Relaxed point defects in Ge3Br2I4 (Fdd2)

Each is one defect in a periodic cell, named by the atoms that it adds and removes. Nearby atoms may have rearranged, and its site needn't be the most stable one. Unless it was free, the lattice is the bulk crystal's, which may come from another functional.

Te in place of one I atom (Br12Ge18I23Te, charge -1), loosely relaxed in r2SCAN+rVV10:
54
Lattice="-11.8037 0 0 -5.9019 -12.5039 0 -5.9019 0 12.6564" pbc="T T T"
I -8.919 -12.455 0.16
I -8.808 -0.054 0.182
Ge -11.799 -0.022 0.214
Br -17.651 -10.499 2.006
Ge -14.82 -10.384 2.013
I -5.853 -2.177 2.027
Ge -2.893 -2.068 2.017
I -11.843 -10.352 2.067
Br -11.874 -1.888 2.077
I -5.953 -6.284 2.263
Ge -14.716 -6.244 2.312
I -11.751 -6.211 2.287
Br -14.716 -8.232 4.106
Br -14.795 -4.294 4.118
Ge -5.846 -4.143 4.088
Ge -11.84 -8.42 4.19
I -8.873 -8.399 4.187
I -8.815 -4.097 4.158
I -14.865 -12.502 4.335
Ge -11.845 -12.451 4.446
I -2.938 -0.056 4.413
Br -11.94 -10.499 6.158
Ge -8.805 -2.127 6.199
Br -5.985 -1.946 6.245
Te -17.736 -10.416 6.305
Ge -8.663 -10.395 6.274
I -11.78 -2.149 6.282
I -11.863 -6.291 6.477
Ge -8.876 -6.281 6.549
I -17.659 -6.223 6.46
Ge -17.75 -8.457 8.231
Br -8.917 -4.256 8.33
Ge -17.73 -12.326 8.432
I -14.788 -8.417 8.358
Br -8.834 -8.199 8.351
I -14.722 -4.089 8.391
Ge -11.76 -4.086 8.377
I -20.72 -12.453 8.611
I -8.806 -0.022 8.57
Br -17.638 -10.529 10.439
Ge -14.835 -10.385 10.393
Ge -14.571 -2.103 10.434
Br -11.885 -2.148 10.445
I -11.836 -10.353 10.486
I -17.657 -2.13 10.543
I -17.753 -6.238 10.72
I -11.731 -6.229 10.69
Ge -14.751 -6.246 10.767
Ge -11.85 -8.383 12.518
I -20.69 -8.422 12.593
Br -14.707 -8.22 12.554
Br -14.766 -4.323 12.572
Ge -17.641 -4.162 12.559
I -8.788 -4.09 12.633

Te in place of one I atom (Br12Ge18I23Te, charge +1), loosely relaxed in r2SCAN+rVV10:
54
Lattice="-11.8037 0 0 -5.9019 -12.5039 0 -5.9019 0 12.6564" pbc="T T T"
I -8.912 -12.466 0.232
I -8.814 -0.112 0.178
Ge -17.703 -12.481 0.278
Br -17.652 -10.492 2.02
Ge -14.815 -10.397 1.959
I -11.847 -10.376 2.017
I -5.845 -2.211 2.144
Ge -2.805 -2.08 2.08
Br -11.855 -1.875 2.108
I -5.956 -6.268 2.205
Ge -14.715 -6.234 2.248
I -11.741 -6.194 2.261
Ge -11.902 -8.449 4.043
Br -14.689 -8.275 4.024
I -8.958 -8.419 4.111
Br -14.798 -4.342 4.125
Ge -5.817 -4.16 4.077
I -8.788 -4.091 4.148
I -14.842 -12.442 4.401
Ge -11.814 -12.455 4.498
I -2.879 0 4.464
I -17.598 -7.136 6.058
Br -11.863 -10.499 6.211
Ge -8.853 -10.278 6.226
Te -17.746 -9.944 6.246
I -11.76 -2.193 6.235
Ge -8.789 -2.134 6.168
Br -5.956 -1.959 6.227
I -11.874 -6.313 6.496
Ge -9.026 -6.317 6.561
Br -8.888 -4.335 8.301
Ge -11.759 -4.113 8.288
Br -8.912 -8.213 8.384
I -14.72 -4.127 8.353
Ge -17.672 -12.404 8.54
I -14.842 -8.411 8.509
I -14.738 -12.473 8.587
I -20.731 -12.446 8.573
Ge -17.786 -8.555 8.708
Br -11.756 -1.785 10.211
Ge -14.813 -2.064 10.379
Br -17.742 -10.602 10.457
Ge -14.682 -10.401 10.517
I -11.852 -10.34 10.498
I -17.645 -2.129 10.51
I -17.747 -6.163 10.711
I -11.718 -6.155 10.715
Ge -14.708 -6.179 10.802
Ge -11.844 -8.302 12.534
I -20.688 -8.427 12.553
Br -14.672 -8.192 12.581
Br -14.764 -4.245 12.592
Ge -17.604 -4.143 12.608
I -8.747 -4.04 12.646

Te in place of one I atom (Br12Ge18I23Te, charge +3), loosely relaxed in r2SCAN+rVV10:
54
Lattice="-11.8037 0 0 -5.9019 -12.5039 0 -5.9019 0 12.6564" pbc="T T T"
I -14.803 -8.356 0.029
Br -8.948 -4.133 0.029
Ge -5.932 -8.416 0.071
Ge -11.508 -4.021 0.06
I -2.995 -0.068 0.093
Ge -11.751 -0.006 0.115
I -8.797 -0.031 0.079
Br -11.673 -2.289 1.899
Ge -2.908 -2.18 1.91
Br -17.667 -10.522 1.964
Ge -14.768 -10.425 2.056
I -11.822 -10.44 2.062
I -11.778 -6.351 2.109
Ge -14.741 -6.291 2.202
I -5.998 -6.278 2.202
I -5.844 -2.187 2.175
Ge -11.878 -8.416 4.023
Br -14.71 -8.347 4.045
I -8.941 -8.372 4.11
Ge -5.641 -4.24 4.096
Br -14.828 -4.317 4.162
I -14.779 -12.48 4.344
I -8.743 -12.442 4.342
I -8.86 -4.18 4.28
Ge -5.902 -0.027 4.409
Ge -9.035 -10.37 6.116
I -17.397 -6.593 6.223
Br -11.666 -10.504 6.258
I -11.805 -2.09 6.296
Ge -8.636 -2.046 6.317
Br -5.961 -1.988 6.283
I -11.784 -6.154 6.414
Ge -8.954 -6.043 6.366
Te -17.663 -9.294 6.719
Ge -11.842 -0.074 8.249
Br -8.851 -4.204 8.266
I -14.682 -4.196 8.391
Ge -11.772 -4.11 8.374
I -14.734 -12.418 8.464
I -14.882 -0.08 8.455
I -14.388 -8.301 8.558
Br -9.11 -8.421 8.846
Ge -18.605 -8.655 9.073
I -17.882 -6.498 10.181
Br -11.774 -1.645 10.164
Ge -14.792 -2.069 10.405
Ge -14.629 -10.28 10.462
I -17.636 -2.152 10.485
I -11.819 -10.488 10.594
Br -18.063 -10.351 10.579
Ge -14.554 -6.355 10.642
I -11.767 -6.158 10.761
Br -14.665 -8.309 12.54
I -8.869 -4.156 12.634

Te in place of one I atom (Br12Ge18I23Te, atomic moments summing to 0.7 μB), relaxed in r2SCAN+rVV10:
54
Lattice="-11.8037 0 0 -5.9019 -12.5039 0 -5.9019 0 12.6564" pbc="T T T"
I -8.915 -12.457 0.18
I -8.802 -0.059 0.181
Ge -11.795 -0.013 0.237
Br -17.648 -10.491 2.007
Ge -14.82 -10.392 2.006
I -5.847 -2.184 2.04
Ge -2.869 -2.068 2.026
I -11.843 -10.356 2.064
Br -11.865 -1.88 2.08
I -5.948 -6.306 2.259
Ge -14.708 -6.244 2.31
I -11.741 -6.197 2.279
Br -14.694 -8.235 4.119
Br -14.801 -4.305 4.124
Ge -5.827 -4.146 4.066
Ge -11.867 -8.431 4.167
I -8.842 -8.446 4.201
I -8.81 -4.107 4.152
I -14.862 -12.489 4.344
Ge -11.855 -12.459 4.436
I -2.946 -0.056 4.427
Br -11.936 -10.501 6.161
Ge -8.782 -2.147 6.177
Br -5.992 -1.957 6.24
Ge -8.745 -10.394 6.257
I -11.784 -2.133 6.285
Te -17.751 -10.432 6.351
I -17.645 -6.319 6.445
I -11.862 -6.286 6.478
Ge -8.888 -6.28 6.546
Ge -17.79 -8.426 8.282
Br -8.892 -4.272 8.316
Ge -11.745 -4.098 8.334
I -14.818 -8.425 8.392
Br -8.85 -8.199 8.351
I -14.717 -4.097 8.397
Ge -17.747 -12.298 8.474
I -20.673 -12.478 8.611
I -8.933 -0.03 8.592
Br -11.835 -1.926 10.31
Br -17.713 -10.647 10.427
Ge -14.773 -10.351 10.451
I -11.868 -10.353 10.458
I -17.622 -2.127 10.526
Ge -14.633 -2.138 10.463
I -17.742 -6.239 10.731
I -11.715 -6.185 10.705
Ge -14.735 -6.234 10.75
Ge -11.821 -8.347 12.52
Br -14.692 -8.218 12.547
I -20.684 -8.425 12.578
Br -14.748 -4.294 12.555
Ge -17.636 -4.17 12.563
I -8.763 -4.077 12.626

Te in place of one I atom (Br12Ge18I23Te, charge +2, atomic moments summing to 0.7 μB), loosely relaxed in r2SCAN+rVV10:
54
Lattice="-11.8037 0 0 -5.9019 -12.5039 0 -5.9019 0 12.6564" pbc="T T T"
I -8.923 -12.341 0.227
Ge -11.822 -0.008 0.181
I -8.849 -0.124 0.303
Ge -2.854 -2.183 1.898
Br -11.891 -2.066 1.929
Br -17.699 -10.548 1.98
Ge -14.913 -10.364 1.986
I -11.899 -10.375 2.109
I -5.852 -2.067 2.146
Ge -14.791 -6.2 2.181
I -11.74 -6.247 2.17
I -5.973 -6.241 2.196
Ge -11.949 -8.288 3.984
Br -14.715 -8.059 4.034
Br -14.788 -4.246 3.996
I -8.873 -8.424 4.115
Ge -5.831 -4.135 4.085
I -8.81 -4.019 4.106
I -3.075 -0.082 4.409
Ge -5.808 -0.092 4.487
I -15.337 -11.65 5.052
Te -17.637 -10.627 6.22
Ge -8.909 -10.256 6.217
I -17.57 -6.368 6.346
Ge -8.796 -2.313 6.342
I -11.756 -2.161 6.339
Br -5.881 -2.046 6.263
Br -11.427 -10.504 6.414
Ge -8.845 -6.34 6.398
I -11.827 -6.236 6.435
Ge -17.46 -8.461 8.155
Br -8.907 -8.212 8.196
Br -8.729 -4.166 8.164
I -14.717 -8.501 8.288
Ge -11.838 -4.164 8.319
I -14.668 -4.086 8.356
Ge -17.626 -12.456 8.619
I -20.531 -12.44 8.628
I -8.824 -0.19 8.784
Br -17.63 -10.623 10.418
I -17.598 -2.145 10.428
Br -11.818 -1.901 10.425
I -11.83 -10.393 10.495
Ge -14.638 -2.11 10.461
Ge -14.759 -10.458 10.552
I -17.757 -6.368 10.569
Ge -14.77 -6.278 10.718
I -11.737 -6.237 10.671
Ge -17.678 -4.161 12.399
Ge -11.87 -8.348 12.499
Br -14.702 -8.221 12.536
Br -14.844 -4.342 12.499
I -8.849 -4.03 12.452
I -20.697 -8.471 12.589
